Relaxed structures from a DFT study of these cases:
- the reaction Zn(PEt3)* + PEt3(g) → Zn(PEt3)2* at a top Zn atom (originally bonded to 4 F and 1 O) on fluorinated wurtzite ZnO(10-10), with 11.9 F per nm²
- the reaction Zn(PEt3)2* + 2 F* → Zn vacancy + ZnF2(PEt3)2(g) at a top Zn atom (originally bonded to 4 F and 1 O) on fluorinated wurtzite ZnO(10-10), with 11.9 F per nm²
- the reaction Zn* + 2 F* → Zn vacancy + ZnF2(g) at a top Zn atom (originally bonded to 4 F and 1 O) on fluorinated wurtzite ZnO(10-10), with 11.9 F per nm²
- the reaction Zn* + 2 F* + 2 PEt3(g) → Zn vacancy + ZnF2(PEt3)2(g) at a top Zn atom (originally bonded to 4 F and 1 O) on fluorinated wurtzite ZnO(10-10), with 11.9 F per nm²
- a top Zn atom (originally bonded to 4 F and 1 O) carrying 1 PEt3 on fluorinated wurtzite ZnO(10-10), with 11.9 F per nm²
- a top Zn atom (originally bonded to 4 F and 1 O) carrying 2 PEt3 on fluorinated wurtzite ZnO(10-10), with 11.9 F per nm²

They can include metastable forms and reference structures, such as a clean host or a free molecule. Learned potentials proposed many of the starting structures, and made any amorphous part.

A slab (C12F32H30O48P2Zn64), relaxed in r2SCAN+rVV10 with the first 72 atoms held:
188
Lattice="12.232 0 0 -5.4269 10.9622 0 0 0 32.5" pbc="T T F"
F 7.604 2.604 6
F 3.189 5.344 6
F -1.225 8.085 6
F 6.592 10.825 6
F 5.708 0.108 6.566
F 1.293 2.848 6.566
F 9.11 5.589 6.566
F 4.696 8.329 6.566
Zn 0.763 1.065 7.164
Zn 8.58 3.806 7.164
Zn 4.166 6.546 7.164
Zn -0.249 9.287 7.164
Zn 6.806 1.475 7.353
Zn 2.391 4.216 7.353
Zn -2.023 6.957 7.353
Zn 5.794 9.697 7.353
O 2.419 0.333 7.753
O 10.237 3.073 7.753
O 5.822 5.814 7.753
O 1.407 8.554 7.753
F 8.484 0.379 7.923
F 4.069 3.119 7.923
F -0.345 5.86 7.923
F 7.472 8.6 7.923
O 11.643 0.29 8.563
Zn 10.093 1.431 8.645
O 7.228 3.031 8.563
Zn 5.678 4.171 8.645
O 2.813 5.771 8.563
Zn 1.264 6.912 8.645
O -1.601 8.512 8.563
Zn -3.151 9.652 8.645
Zn 3.641 1.34 8.679
Zn -0.774 4.081 8.679
Zn 7.043 6.822 8.679
Zn 2.629 9.562 8.679
F 5.519 0.695 8.988
F 1.105 3.436 8.988
F 8.922 6.176 8.988
F 4.507 8.917 8.988
Zn 12.2 0.006 10.413
Zn 7.785 2.747 10.413
Zn 3.371 5.487 10.413
Zn -1.044 8.228 10.413
O 9.46 1.704 10.505
O 5.045 4.444 10.505
O 0.63 7.185 10.505
O -3.784 9.925 10.505
O 3.331 1.725 10.573
O -1.083 4.466 10.573
O 6.734 7.206 10.573
O 2.319 9.947 10.573
Zn 6.114 0.017 10.766
Zn 1.699 2.757 10.766
Zn -2.716 5.498 10.766
Zn 5.102 8.238 10.766
Zn 9.171 0.023 11.44
Zn 10.832 2.724 11.447
Zn 4.756 2.763 11.44
Zn 0.342 5.504 11.44
Zn 6.417 5.465 11.447
Zn -4.073 8.244 11.44
Zn 2.002 8.205 11.447
Zn -2.412 10.946 11.447
O 0.27 1.677 11.48
O 6.446 1.766 11.519
O 8.087 4.417 11.48
O 2.031 4.507 11.519
O -2.384 7.247 11.519
O 3.673 7.158 11.48
O -0.742 9.898 11.48
O 5.433 9.988 11.519
O 2.459 0.31 13.32
O 8.658 0.381 13.306
O 10.309 3.033 13.326
O 4.239 3.117 13.311
Zn 8.637 4.069 13.347
O 5.892 5.795 13.33
O -0.164 5.851 13.339
O 1.476 8.54 13.3
O 7.629 8.608 13.303
Zn 0.785 1.357 13.358
Zn 6.982 1.4 13.378
Zn 2.566 4.15 13.377
Zn 4.199 6.815 13.351
Zn -1.833 6.897 13.38
Zn -0.215 9.539 13.35
Zn 5.954 9.638 13.383
Zn 3.915 1.358 14.038
Zn 7.351 6.845 14.043
Zn -0.516 4.117 14.119
Zn 2.87 9.609 14.084
O 5.552 0.328 14.221
O 8.983 5.81 14.243
O 4.516 8.569 14.235
O 11.649 0.358 14.325
O 1.15 3.096 14.263
O 7.283 3.069 14.328
O -1.596 8.573 14.328
Zn 9.961 1.391 14.413
Zn 5.609 4.106 14.36
O 2.858 5.805 14.354
Zn 1.189 6.871 14.402
Zn -3.263 9.607 14.382
F 6.736 7.523 15.817
F 3.291 1.803 15.864
F -1.261 4.344 15.931
F 2.303 10.345 15.857
Zn 9.314 5.411 16.142
O 0.768 7.48 16.136
Zn 4.829 8.167 16.109
Zn 0.394 10.925 16.129
Zn 0.036 0.124 16.173
Zn 1.452 2.757 16.155
Zn 7.835 2.82 16.213
O 5.094 4.399 16.196
Zn 3.495 5.518 16.194
Zn -0.909 8.311 16.182
O -3.845 9.926 16.22
O 9.39 1.655 16.265
F 6.21 1.765 16.889
F -2.569 7.248 16.858
F 5.287 9.948 16.88
O 0.214 1.752 17.093
O 8.054 4.462 17.116
O -0.844 9.967 17.107
F 2.486 4.063 17.151
O 3.77 7.103 17.165
Zn 4.475 2.904 17.391
Zn 7.969 8.349 17.368
Zn 9.031 0.074 17.461
Zn 10.733 2.507 17.53
Zn 2.02 7.809 17.535
Zn -2.516 10.744 17.536
Zn 6.353 5.209 17.558
F 6.894 6.985 18.248
F 3.482 1.497 18.347
F 2.589 9.598 18.263
F -1.165 4.112 18.581
F 9.876 1.199 18.805
F 5.364 4.011 18.78
F 1.236 6.513 18.825
F -3.522 9.513 18.768
H -3.042 6.399 19.029
H -0.908 8.411 19.038
H 1.228 1.813 19.223
Zn 0.08 5.192 19.664
H 3.458 3.419 19.935
C -3.091 6.432 20.119
C -0.976 8.434 20.13
H 3.106 5.871 20.231
H 0.587 9.911 20.236
H -0.127 1.69 20.306
C 0.956 1.848 20.281
H 9.14 4.269 20.285
H 7.539 4.995 20.251
H 8.519 7.294 20.378
H -1.827 9.082 20.357
C 8.554 5.122 20.633
H 1.153 8.28 20.56
P -1.382 6.739 20.663
C 0.324 8.971 20.722
H -3.984 10.757 20.694
P 1.262 3.557 20.827
C 3.065 3.802 20.877
H 2.784 0.9 20.966
C 1.704 0.782 21.078
C 3.472 5.261 21.058
H 4.559 5.338 21.07
H 3.474 3.168 21.67
H 8.501 5.096 21.724
H 0.233 9.157 21.794
H 3.089 5.681 21.993
H 1.459 0.814 22.142
H -1.396 3.635 22.061
C -1.438 6.823 22.495
H -0.807 2.061 22.567
C 0.722 3.606 22.58
H -3.447 7.62 22.744
H -2.192 8.856 22.698
C -0.718 3.131 22.755
H -0.42 7.042 22.829
H 0.836 4.639 22.92
H -1.674 5.821 22.861
C -2.424 7.849 23.047
H 1.41 2.998 23.175
H -1.071 3.322 23.77
H -2.395 7.859 24.138

A slab (C12F32H30O48P2Zn64), relaxed in r2SCAN+rVV10 with the first 72 atoms held:
188
Lattice="12.232 0 0 -5.4269 10.9622 0 0 0 32.5" pbc="T T F"
F 7.604 2.604 6
F 3.189 5.344 6
F -1.225 8.085 6
F 6.592 10.825 6
F 5.708 0.108 6.566
F 1.293 2.848 6.566
F 9.11 5.589 6.566
F 4.696 8.329 6.566
Zn 0.763 1.065 7.164
Zn 8.58 3.806 7.164
Zn 4.166 6.546 7.164
Zn -0.249 9.287 7.164
Zn 6.806 1.475 7.353
Zn 2.391 4.216 7.353
Zn -2.023 6.957 7.353
Zn 5.794 9.697 7.353
O 2.419 0.333 7.753
O 10.237 3.073 7.753
O 5.822 5.814 7.753
O 1.407 8.554 7.753
F 8.484 0.379 7.923
F 4.069 3.119 7.923
F -0.345 5.86 7.923
F 7.472 8.6 7.923
O 11.643 0.29 8.563
Zn 10.093 1.431 8.645
O 7.228 3.031 8.563
Zn 5.678 4.171 8.645
O 2.813 5.771 8.563
Zn 1.264 6.912 8.645
O -1.601 8.512 8.563
Zn -3.151 9.652 8.645
Zn 3.641 1.34 8.679
Zn -0.774 4.081 8.679
Zn 7.043 6.822 8.679
Zn 2.629 9.562 8.679
F 5.519 0.695 8.988
F 1.105 3.436 8.988
F 8.922 6.176 8.988
F 4.507 8.917 8.988
Zn 12.2 0.006 10.413
Zn 7.785 2.747 10.413
Zn 3.371 5.487 10.413
Zn -1.044 8.228 10.413
O 9.46 1.704 10.505
O 5.045 4.444 10.505
O 0.63 7.185 10.505
O -3.784 9.925 10.505
O 3.331 1.725 10.573
O -1.083 4.466 10.573
O 6.734 7.206 10.573
O 2.319 9.947 10.573
Zn 6.114 0.017 10.766
Zn 1.699 2.757 10.766
Zn -2.716 5.498 10.766
Zn 5.102 8.238 10.766
Zn 9.171 0.023 11.44
Zn 10.832 2.724 11.447
Zn 4.756 2.763 11.44
Zn 0.342 5.504 11.44
Zn 6.417 5.465 11.447
Zn -4.073 8.244 11.44
Zn 2.002 8.205 11.447
Zn -2.412 10.946 11.447
O 0.27 1.677 11.48
O 6.446 1.766 11.519
O 8.087 4.417 11.48
O 2.031 4.507 11.519
O -2.384 7.247 11.519
O 3.673 7.158 11.48
O -0.742 9.898 11.48
O 5.433 9.988 11.519
O 2.459 0.312 13.319
O 8.657 0.382 13.306
O 10.31 3.035 13.327
O 4.239 3.118 13.313
Zn 8.637 4.07 13.347
O 5.891 5.795 13.331
O -0.163 5.851 13.341
O 1.476 8.538 13.303
O 7.627 8.606 13.301
Zn -0.214 9.539 13.35
Zn 0.785 1.357 13.357
Zn 6.981 1.398 13.378
Zn 2.566 4.152 13.376
Zn 4.198 6.816 13.351
Zn -1.832 6.895 13.379
Zn 5.952 9.637 13.383
Zn 3.915 1.358 14.037
Zn 7.35 6.845 14.043
Zn -0.515 4.117 14.122
Zn 2.868 9.611 14.086
O 5.551 0.327 14.222
O 8.983 5.812 14.246
O 4.514 8.57 14.238
O 11.647 0.359 14.321
O 1.15 3.096 14.263
O 7.285 3.068 14.329
O -1.592 8.57 14.331
Zn 9.961 1.393 14.411
Zn 5.611 4.104 14.359
O 2.858 5.805 14.356
Zn 1.188 6.872 14.407
Zn -3.259 9.605 14.371
F 6.73 7.523 15.818
F 3.291 1.797 15.865
F -1.259 4.347 15.936
F 2.301 10.356 15.854
Zn 9.315 5.415 16.144
O 0.768 7.481 16.145
Zn 4.822 8.17 16.112
Zn 0.391 10.922 16.13
Zn 0.037 0.126 16.166
Zn 1.456 2.759 16.154
Zn 7.839 2.818 16.213
O 5.101 4.395 16.198
Zn 3.501 5.515 16.191
Zn -0.909 8.314 16.186
O -3.845 9.926 16.205
O 9.399 1.659 16.265
F 6.215 1.762 16.892
F -2.571 7.251 16.869
F 5.293 9.947 16.88
O 0.219 1.751 17.089
O 8.061 4.459 17.12
O -0.852 9.971 17.111
F 2.492 4.062 17.15
O 3.773 7.095 17.17
Zn 4.482 2.901 17.391
Zn 7.959 8.355 17.356
Zn 9.041 0.082 17.46
Zn 10.742 2.516 17.531
Zn 2.023 7.797 17.544
Zn -2.528 10.755 17.523
Zn 6.36 5.206 17.56
F 6.906 6.98 18.248
F 3.483 1.499 18.347
F 2.612 9.593 18.252
F -1.125 4.112 18.593
F -3.573 9.548 18.75
F 9.88 1.213 18.807
F 5.376 4.004 18.782
F 1.245 6.508 18.849
H -1.241 8.346 19.019
H -3.071 6.344 19.067
H 1.206 1.825 19.205
Zn 0.093 5.198 19.705
H 0.355 9.922 19.76
H 3.439 3.425 19.892
C -1.136 8.419 20.106
H 7.598 4.812 20.221
C -3.105 6.33 20.159
H -0.146 1.703 20.292
C 0.94 1.846 20.265
H 9.231 4.165 20.26
H 3.123 5.862 20.288
H 1.037 8.402 20.32
H -1.986 9.024 20.436
C 0.196 9.085 20.442
H 8.471 7.152 20.463
C 8.6 4.977 20.625
H -4.037 10.741 20.64
P -1.408 6.717 20.698
P 1.272 3.538 20.847
H 2.754 0.852 20.919
C 3.076 3.771 20.861
C 1.674 0.754 21.038
C 3.499 5.219 21.086
H 4.587 5.286 21.078
H 0.212 9.475 21.459
H 3.505 3.103 21.614
H 8.529 4.915 21.713
H 3.141 5.608 22.044
H 1.437 0.771 22.105
H -1.354 3.62 22.147
C -1.511 6.777 22.527
H -0.79 2.015 22.573
C 0.773 3.526 22.613
C -0.672 3.074 22.803
H -1.821 5.779 22.843
H 0.655 6.702 22.784
H -2.329 7.457 22.79
H 0.921 4.536 23
H 1.462 2.874 23.159
C -0.218 7.18 23.235
H -0.054 8.254 23.185
H -0.997 3.232 23.833
H -0.25 6.896 24.288

A slab (C12F32H30O48P2Zn64), relaxed in r2SCAN+rVV10 with the first 72 atoms held:
188
Lattice="12.232 0 0 -5.4269 10.9622 0 0 0 32.5" pbc="T T F"
F 7.604 2.604 6
F 3.189 5.344 6
F -1.225 8.085 6
F 6.592 10.825 6
F 5.708 0.108 6.566
F 1.293 2.848 6.566
F 9.11 5.589 6.566
F 4.696 8.329 6.566
Zn 0.763 1.065 7.164
Zn 8.58 3.806 7.164
Zn 4.166 6.546 7.164
Zn -0.249 9.287 7.164
Zn 6.806 1.475 7.353
Zn 2.391 4.216 7.353
Zn -2.023 6.957 7.353
Zn 5.794 9.697 7.353
O 2.419 0.333 7.753
O 10.237 3.073 7.753
O 5.822 5.814 7.753
O 1.407 8.554 7.753
F 8.484 0.379 7.923
F 4.069 3.119 7.923
F -0.345 5.86 7.923
F 7.472 8.6 7.923
O 11.643 0.29 8.563
Zn 10.093 1.431 8.645
O 7.228 3.031 8.563
Zn 5.678 4.171 8.645
O 2.813 5.771 8.563
Zn 1.264 6.912 8.645
O -1.601 8.512 8.563
Zn -3.151 9.652 8.645
Zn 3.641 1.34 8.679
Zn -0.774 4.081 8.679
Zn 7.043 6.822 8.679
Zn 2.629 9.562 8.679
F 5.519 0.695 8.988
F 1.105 3.436 8.988
F 8.922 6.176 8.988
F 4.507 8.917 8.988
Zn 12.2 0.006 10.413
Zn 7.785 2.747 10.413
Zn 3.371 5.487 10.413
Zn -1.044 8.228 10.413
O 9.46 1.704 10.505
O 5.045 4.444 10.505
O 0.63 7.185 10.505
O -3.784 9.925 10.505
O 3.331 1.725 10.573
O -1.083 4.466 10.573
O 6.734 7.206 10.573
O 2.319 9.947 10.573
Zn 6.114 0.017 10.766
Zn 1.699 2.757 10.766
Zn -2.716 5.498 10.766
Zn 5.102 8.238 10.766
Zn 9.171 0.023 11.44
Zn 10.832 2.724 11.447
Zn 4.756 2.763 11.44
Zn 0.342 5.504 11.44
Zn 6.417 5.465 11.447
Zn -4.073 8.244 11.44
Zn 2.002 8.205 11.447
Zn -2.412 10.946 11.447
O 0.27 1.677 11.48
O 6.446 1.766 11.519
O 8.087 4.417 11.48
O 2.031 4.507 11.519
O -2.384 7.247 11.519
O 3.673 7.158 11.48
O -0.742 9.898 11.48
O 5.433 9.988 11.519
O 2.459 0.312 13.319
O 8.658 0.381 13.307
O 10.309 3.034 13.327
O 4.238 3.117 13.313
Zn 8.637 4.072 13.349
O 5.894 5.796 13.332
O -0.165 5.851 13.339
O 1.475 8.541 13.299
O 7.628 8.606 13.303
Zn 0.785 1.358 13.357
Zn 6.98 1.396 13.377
Zn 2.567 4.152 13.376
Zn 4.2 6.815 13.35
Zn -1.835 6.895 13.381
Zn -0.217 9.537 13.351
Zn 5.954 9.638 13.383
Zn 3.915 1.358 14.04
Zn 7.353 6.843 14.046
Zn -0.517 4.117 14.121
Zn 2.867 9.61 14.085
O 5.55 0.326 14.224
O 4.514 8.57 14.233
O 11.65 0.358 14.324
O 1.15 3.097 14.262
O 7.283 3.067 14.324
O 8.985 5.81 14.256
O -1.597 8.571 14.334
Zn 9.963 1.39 14.41
Zn 5.61 4.104 14.358
O 2.86 5.805 14.356
Zn 1.189 6.871 14.398
Zn -3.262 9.608 14.374
F 6.735 7.53 15.818
F 3.285 1.793 15.868
F -1.25 4.349 15.938
F 2.301 10.348 15.857
O 0.771 7.494 16.127
Zn 4.827 8.168 16.104
Zn 0.389 10.919 16.132
Zn 0.037 0.129 16.173
Zn 1.449 2.76 16.152
Zn 7.835 2.807 16.206
O 5.099 4.394 16.196
Zn 9.32 5.411 16.158
Zn 3.503 5.517 16.194
Zn -0.911 8.314 16.187
O -3.842 9.932 16.211
O 9.395 1.651 16.264
F 6.206 1.761 16.891
F -2.559 7.241 16.892
F 5.295 9.944 16.88
O 0.209 1.759 17.092
F 2.491 4.06 17.148
O 8.062 4.443 17.116
O -0.848 9.967 17.119
O 3.776 7.101 17.167
Zn 4.472 2.903 17.391
Zn 7.976 8.353 17.354
Zn 9.042 0.072 17.457
Zn 10.728 2.517 17.536
Zn 2.025 7.809 17.523
Zn -2.521 10.754 17.529
Zn 6.366 5.187 17.562
F 6.947 6.96 18.238
F 2.605 9.59 18.257
F 3.478 1.5 18.351
F -1.196 4.121 18.597
F 9.889 1.19 18.805
F 5.35 4.016 18.783
F 1.232 6.493 18.794
F -3.554 9.536 18.76
H -1.211 8.391 19.059
H 1.226 1.819 19.201
H 9.049 6.334 19.305
Zn 0.06 5.21 19.654
H 3.44 3.432 19.942
H 0.403 9.951 19.98
C -1.112 8.433 20.147
H 1.062 8.343 20.241
H -0.145 1.692 20.261
C 0.938 1.851 20.255
H 3.077 5.879 20.25
C -3.091 6.251 20.393
C 0.25 9.015 20.519
H -1.934 9.065 20.494
H 9.079 5.176 20.591
P -1.367 6.733 20.748
H 7.059 6.695 20.656
H -4.006 10.759 20.663
P 1.234 3.557 20.814
C 3.036 3.806 20.884
H 8.094 8.083 20.933
H 2.753 0.902 20.97
C 1.672 0.782 21.059
C 3.434 5.266 21.079
H 4.521 5.346 21.107
C 8.012 7.005 21.085
H 0.331 9.221 21.588
H 3.441 3.168 21.676
H -1.43 3.689 22.024
H 3.038 5.679 22.011
H 1.404 0.804 22.119
H 7.988 6.796 22.155
H -0.897 2.083 22.486
C 0.679 3.577 22.564
C -1.15 6.842 22.573
C -0.776 3.143 22.71
H -0.069 6.85 22.742
H 0.824 4.595 22.935
H -1.418 8.982 22.878
H -1.519 5.902 22.991
H 1.341 2.93 23.147
H -2.871 8.043 23.181
C -1.788 8.039 23.278
H -1.135 3.313 23.727
H -1.544 8.014 24.342

A slab (C12F32H30O48P2Zn64), relaxed in r2SCAN+rVV10 with the first 72 atoms held:
188
Lattice="12.232 0 0 -5.4269 10.9622 0 0 0 32.5" pbc="T T F"
F 7.604 2.604 6
F 3.189 5.344 6
F -1.225 8.085 6
F 6.592 10.825 6
F 5.708 0.108 6.566
F 1.293 2.848 6.566
F 9.11 5.589 6.566
F 4.696 8.329 6.566
Zn 0.763 1.065 7.164
Zn 8.58 3.806 7.164
Zn 4.166 6.546 7.164
Zn -0.249 9.287 7.164
Zn 6.806 1.475 7.353
Zn 2.391 4.216 7.353
Zn -2.023 6.957 7.353
Zn 5.794 9.697 7.353
O 2.419 0.333 7.753
O 10.237 3.073 7.753
O 5.822 5.814 7.753
O 1.407 8.554 7.753
F 8.484 0.379 7.923
F 4.069 3.119 7.923
F -0.345 5.86 7.923
F 7.472 8.6 7.923
O 11.643 0.29 8.563
Zn 10.093 1.431 8.645
O 7.228 3.031 8.563
Zn 5.678 4.171 8.645
O 2.813 5.771 8.563
Zn 1.264 6.912 8.645
O -1.601 8.512 8.563
Zn -3.151 9.652 8.645
Zn 3.641 1.34 8.679
Zn -0.774 4.081 8.679
Zn 7.043 6.822 8.679
Zn 2.629 9.562 8.679
F 5.519 0.695 8.988
F 1.105 3.436 8.988
F 8.922 6.176 8.988
F 4.507 8.917 8.988
Zn 12.2 0.006 10.413
Zn 7.785 2.747 10.413
Zn 3.371 5.487 10.413
Zn -1.044 8.228 10.413
O 9.46 1.704 10.505
O 5.045 4.444 10.505
O 0.63 7.185 10.505
O -3.784 9.925 10.505
O 3.331 1.725 10.573
O -1.083 4.466 10.573
O 6.734 7.206 10.573
O 2.319 9.947 10.573
Zn 6.114 0.017 10.766
Zn 1.699 2.757 10.766
Zn -2.716 5.498 10.766
Zn 5.102 8.238 10.766
Zn 9.171 0.023 11.44
Zn 10.832 2.724 11.447
Zn 4.756 2.763 11.44
Zn 0.342 5.504 11.44
Zn 6.417 5.465 11.447
Zn -4.073 8.244 11.44
Zn 2.002 8.205 11.447
Zn -2.412 10.946 11.447
O 0.27 1.677 11.48
O 6.446 1.766 11.519
O 8.087 4.417 11.48
O 2.031 4.507 11.519
O -2.384 7.247 11.519
O 3.673 7.158 11.48
O -0.742 9.898 11.48
O 5.433 9.988 11.519
O 2.473 0.306 13.309
O 8.681 0.362 13.327
O 10.312 3.022 13.337
O 4.211 3.134 13.3
Zn 8.64 4.042 13.328
O -0.207 5.842 13.335
O 5.877 5.792 13.304
O 1.522 8.577 13.325
O 7.632 8.572 13.335
Zn -0.176 9.569 13.335
Zn 0.806 1.364 13.353
Zn 7.021 1.396 13.378
Zn 2.542 4.148 13.384
Zn 4.206 6.842 13.36
Zn -1.882 6.882 13.375
Zn 5.941 9.639 13.392
Zn 3.91 1.375 14.028
Zn -0.527 4.096 14.141
Zn 7.307 6.829 14.081
O 5.539 0.361 14.169
Zn 1.19 6.879 14.201
O 11.736 0.345 14.32
O 1.14 3.099 14.279
O 7.238 3.116 14.307
Zn 5.558 4.133 14.333
O 2.809 5.831 14.327
O 8.962 5.782 14.258
O 4.594 8.508 14.282
O -1.568 8.563 14.292
Zn 2.947 9.628 14.276
Zn 10.025 1.334 14.439
Zn -3.272 9.624 14.365
F 3.269 1.817 15.842
F -1.141 4.505 15.974
F 6.703 7.02 15.974
O 2.181 10.1 15.997
Zn 9.342 5.368 16.112
F 0.645 7.467 16.079
Zn 0.451 10.941 16.066
O 9.324 1.793 16.206
Zn 1.407 2.685 16.17
Zn 7.775 2.886 16.167
O 5.05 4.517 16.166
Zn 3.441 5.634 16.177
Zn -1.149 8.458 16.166
O -3.717 9.865 16.242
F 4.862 10.308 16.223
Zn 6.835 10.87 16.241
Zn 5.02 8.277 16.254
F 6.086 1.892 16.715
F -2.527 7.183 16.869
F 2.448 4.106 17.041
O 3.59 7.289 17.024
O 0.23 1.603 17.088
Zn 2.16 8.499 17.132
O -0.757 9.989 17.133
O 8.114 4.463 17.246
Zn 8.768 0.115 17.292
Zn 4.383 3.017 17.353
Zn 6.336 5.332 17.431
Zn 10.742 2.234 17.534
Zn -2.45 10.801 17.546
Zn 8.051 8.323 17.581
F 6.261 9.021 17.643
H -0.196 5.673 17.926
F 3.479 1.572 18.313
H 1.148 6.648 18.544
F 7.33 6.67 18.517
F 2.432 9.749 18.577
F 9.779 0.941 18.72
H 6.623 1.841 18.729
F -1.717 3.717 18.708
F 5.383 4.094 18.708
C 0.227 6.123 18.822
H -1.16 7.821 18.81
F -3.154 9.434 18.819
Zn 8.777 4.597 19.142
H 0.526 5.305 19.48
C -0.745 7.085 19.501
H 7.748 0.831 19.62
C 6.922 1.534 19.729
H 0.044 10.938 19.834
P -2.148 6.25 20.332
H -0.234 7.663 20.277
C 5.739 0.859 20.42
H 4.863 1.505 20.454
P 7.654 3.004 20.531
H -3.866 7.889 20.54
H -1.838 9.321 20.815
H 9.799 2.125 21.028
H 5.455 3.754 20.974
H -0.996 4.331 21.152
C -3.065 7.579 21.213
H 6.804 5.798 21.31
H 5.98 0.533 21.432
C 6.346 3.706 21.601
C -1.317 5.255 21.641
H 8.357 0.217 21.728
C 8.927 2.311 21.661
H 0.663 6.161 21.74
C -2.278 8.806 21.666
C 6.689 5.09 22.133
H 8.686 7.087 22.063
H -2.959 9.51 22.148
H -2.113 4.973 22.336
C 8.549 1.041 22.415
H 6.148 3 22.413
H 9.202 3.105 22.36
C -0.158 5.889 22.403
H -1.49 8.561 22.378
H 7.616 5.087 22.713
H 5.897 5.462 22.784
H -0.465 6.782 22.945
H 7.666 1.181 23.042
H 9.373 0.74 23.066
H 0.235 5.178 23.133

A slab (C12F32H30O48P2Zn64), relaxed in r2SCAN+rVV10 with the first 72 atoms held:
188
Lattice="12.232 0 0 -5.4269 10.9622 0 0 0 32.5" pbc="T T F"
F 7.604 2.604 6
F 3.189 5.344 6
F -1.225 8.085 6
F 6.592 10.825 6
F 5.708 0.108 6.566
F 1.293 2.848 6.566
F 9.11 5.589 6.566
F 4.696 8.329 6.566
Zn 0.763 1.065 7.164
Zn 8.58 3.806 7.164
Zn 4.166 6.546 7.164
Zn -0.249 9.287 7.164
Zn 6.806 1.475 7.353
Zn 2.391 4.216 7.353
Zn -2.023 6.957 7.353
Zn 5.794 9.697 7.353
O 2.419 0.333 7.753
O 10.237 3.073 7.753
O 5.822 5.814 7.753
O 1.407 8.554 7.753
F 8.484 0.379 7.923
F 4.069 3.119 7.923
F -0.345 5.86 7.923
F 7.472 8.6 7.923
O 11.643 0.29 8.563
Zn 10.093 1.431 8.645
O 7.228 3.031 8.563
Zn 5.678 4.171 8.645
O 2.813 5.771 8.563
Zn 1.264 6.912 8.645
O -1.601 8.512 8.563
Zn -3.151 9.652 8.645
Zn 3.641 1.34 8.679
Zn -0.774 4.081 8.679
Zn 7.043 6.822 8.679
Zn 2.629 9.562 8.679
F 5.519 0.695 8.988
F 1.105 3.436 8.988
F 8.922 6.176 8.988
F 4.507 8.917 8.988
Zn 12.2 0.006 10.413
Zn 7.785 2.747 10.413
Zn 3.371 5.487 10.413
Zn -1.044 8.228 10.413
O 9.46 1.704 10.505
O 5.045 4.444 10.505
O 0.63 7.185 10.505
O -3.784 9.925 10.505
O 3.331 1.725 10.573
O -1.083 4.466 10.573
O 6.734 7.206 10.573
O 2.319 9.947 10.573
Zn 6.114 0.017 10.766
Zn 1.699 2.757 10.766
Zn -2.716 5.498 10.766
Zn 5.102 8.238 10.766
Zn 9.171 0.023 11.44
Zn 10.832 2.724 11.447
Zn 4.756 2.763 11.44
Zn 0.342 5.504 11.44
Zn 6.417 5.465 11.447
Zn -4.073 8.244 11.44
Zn 2.002 8.205 11.447
Zn -2.412 10.946 11.447
O 0.27 1.677 11.48
O 6.446 1.766 11.519
O 8.087 4.417 11.48
O 2.031 4.507 11.519
O -2.384 7.247 11.519
O 3.673 7.158 11.48
O -0.742 9.898 11.48
O 5.433 9.988 11.519
O 2.493 0.327 13.327
O 8.645 0.338 13.332
O 10.291 3.028 13.318
O 4.253 3.101 13.322
Zn 8.617 4.063 13.347
O -0.2 5.838 13.316
O 5.89 5.79 13.336
O 1.499 8.572 13.313
O 7.628 8.613 13.297
Zn -0.199 9.563 13.348
Zn 0.805 1.349 13.351
Zn 6.988 1.389 13.383
Zn 2.588 4.125 13.372
Zn 4.216 6.84 13.352
Zn -1.859 6.893 13.37
Zn 5.936 9.641 13.385
Zn 7.339 6.852 14.04
Zn 3.958 1.345 14.094
Zn -0.524 4.091 14.094
O 1.146 3.098 14.239
O 8.971 5.814 14.236
Zn 1.235 6.844 14.167
O 4.524 8.572 14.229
O 5.583 0.308 14.27
O 11.679 0.354 14.331
O 7.261 3.075 14.328
O 2.858 5.804 14.333
O -1.596 8.572 14.306
Zn 2.838 9.642 14.326
Zn 9.974 1.365 14.389
Zn 5.593 4.114 14.388
Zn -3.277 9.625 14.354
F 6.745 7.552 15.812
F 3.288 1.904 15.874
F -1.196 4.432 15.906
F 0.622 7.401 15.946
Zn 1.421 2.796 16.141
Zn 9.341 5.407 16.12
Zn 4.831 8.212 16.113
Zn 0.056 0.151 16.191
O 9.432 1.662 16.228
Zn 7.882 2.804 16.195
O 5.04 4.441 16.226
Zn 3.438 5.575 16.214
Zn -1.074 8.381 16.167
O 2.346 9.938 16.185
O -3.801 9.951 16.209
Zn 0.614 10.805 16.165
F 6.254 1.742 16.836
F -2.583 7.25 16.877
F 5.387 9.93 16.942
O 0.228 1.775 17.12
F 2.284 4.232 17.091
O 8.08 4.462 17.081
O 3.639 7.207 17.103
O -0.781 9.953 17.114
Zn 8.992 0.052 17.441
Zn 4.597 2.852 17.371
Zn 7.914 8.402 17.367
Zn 6.391 5.204 17.524
Zn 2.124 8.319 17.505
Zn -2.465 10.752 17.531
Zn 10.745 2.531 17.556
F 6.825 7.008 18.218
F 3.589 1.479 18.323
F -1.106 4.228 18.522
F 0.889 7.117 18.502
F 5.585 3.883 18.745
F -3.53 9.55 18.749
F 2.77 9.727 18.728
F 9.82 1.27 18.757
H 3.33 4.857 19.018
H 1.474 2.517 19.082
H -3.229 6.652 19.059
H -1.1 8.826 19.25
Zn -0.016 5.613 19.441
C 3.289 4.92 20.106
C -3.234 6.617 20.149
H 4.591 6.635 20.139
C 1.482 2.603 20.171
H 9.157 4.45 20.234
H 7.508 5.055 20.192
H 2.889 7.059 20.17
C -1.149 8.707 20.336
H 0.111 0.95 20.356
H -0.679 2.511 20.446
H 2.388 2.098 20.513
H 4.015 4.198 20.483
P 1.611 4.38 20.538
C 3.621 6.342 20.546
H 8.348 7.427 20.487
C 8.503 5.245 20.599
P -1.514 6.948 20.637
H 0.42 10.16 20.611
C 0.218 1.965 20.742
H 0.995 8.509 20.651
H -1.994 9.311 20.677
C 0.171 9.156 20.957
H 3.669 6.433 21.634
H 8.434 5.173 21.686
H 0.244 1.912 21.833
H 0.126 9.174 22.048
C 1.506 4.525 22.363
C -1.476 6.743 22.459
H 1.582 5.59 22.599
H 0.498 4.214 22.653
H -1.67 5.688 22.667
H -0.451 6.938 22.782
H 2.491 2.66 22.894
H 3.57 4.052 22.854
H -3.489 7.438 22.903
H -2.258 8.693 23.019
C 2.564 3.725 23.117
C -2.461 7.638 23.206
H 2.443 3.849 24.194
H -2.391 7.47 24.282
